Relaxed structures: In0.5Ga0.5As/In0.5Al0.5As0.8125P0.1875 on InP(001)

Each layer is strained to the substrate's lattice, and an alloy is one quasirandom cell.

A superlattice of the two layers (Al12As43Ga12In24P5), relaxed in r2SCAN:
96
Lattice="8.3226 0 0 0 8.3226 0 0 0 34.8643" pbc="T T T"
Ga 8.265 4.248 0.611
Ga 4.2 4.199 0.675
Ga 4.198 8.286 0.689
In 8.283 8.252 0.682
As 2.06 4.203 1.935
As 6.246 4.255 2.077
As 2.186 8.307 2.075
As 6.133 8.231 2.198
In 2.11 2.139 3.558
In 6.216 2.121 3.617
In 2.114 6.206 3.613
Ga 6.199 6.203 3.588
As 8.206 6.241 4.998
As 0.018 2.079 5.116
As 4.272 6.137 5.118
As 4.148 2.197 5.215
Ga 4.201 4.199 6.632
In 8.288 4.199 6.627
In 4.196 8.298 6.627
In 8.281 8.282 6.631
As 2.188 4.269 8.039
As 6.138 4.163 8.153
As 2.078 8.214 8.153
As 6.238 0.008 8.266
Ga 2.122 6.204 9.544
In 2.115 2.115 9.553
Ga 6.204 2.12 9.576
Ga 6.211 6.212 9.561
As 0.008 6.132 10.863
As 8.22 2.195 10.968
As 4.163 6.241 10.972
As 4.263 2.075 11.076
Ga 4.186 4.191 12.375
Ga 8.292 4.198 12.383
Ga 4.201 8.286 12.402
In 8.295 8.292 12.362
As 2.091 4.151 13.696
As 2.177 0.015 13.779
As 6.224 4.267 13.783
As 6.158 8.211 13.885
In 2.134 2.106 15.346
In 6.205 2.109 15.29
In 2.12 6.221 15.294
Ga 6.204 6.205 15.305
As 8.225 6.152 16.71
As 8.303 2.159 16.834
As 4.262 6.231 16.828
As 4.201 2.071 16.972
Al 4.203 4.196 18.229
Al 8.284 4.191 18.187
Al 4.249 8.267 18.264
In 8.249 8.279 18.258
As 2.072 4.2 19.484
As 6.255 4.266 19.612
As 2.193 8.291 19.602
P 6.134 8.214 19.726
In 2.127 2.12 21.081
In 6.199 2.074 21.088
Al 6.255 6.253 21.097
In 2.07 6.208 21.162
P 8.196 6.246 22.481
As 0.003 2.071 22.585
As 4.289 6.133 22.592
As 4.161 2.18 22.73
Al 4.197 4.207 24.11
In 8.272 4.228 24.055
In 8.278 8.248 24.063
In 4.192 8.27 24.122
As 2.166 4.288 25.498
As 6.142 4.173 25.616
As 2.055 8.198 25.615
As 6.258 8.309 25.729
In 2.114 2.109 26.992
Al 6.218 2.109 26.995
Al 2.061 6.21 27.027
Al 6.26 6.207 27.028
P 8.317 6.128 28.285
As 8.213 2.187 28.396
As 4.167 6.251 28.388
As 4.283 2.064 28.513
Al 8.289 4.237 29.742
Al 4.194 4.202 29.775
In 8.257 8.248 29.756
Al 4.239 8.271 29.842
As 2.077 4.176 31.04
As 6.243 4.299 31.154
As 2.161 8.318 31.153
P 6.167 8.192 31.257
In 6.22 2.075 32.585
In 2.104 2.122 32.667
In 2.063 6.211 32.684
Al 6.256 6.257 32.665
P 8.211 6.167 34.046
As 4.262 6.241 34.138
As 4.197 2.084 34.244
As 8.29 2.168 34.16
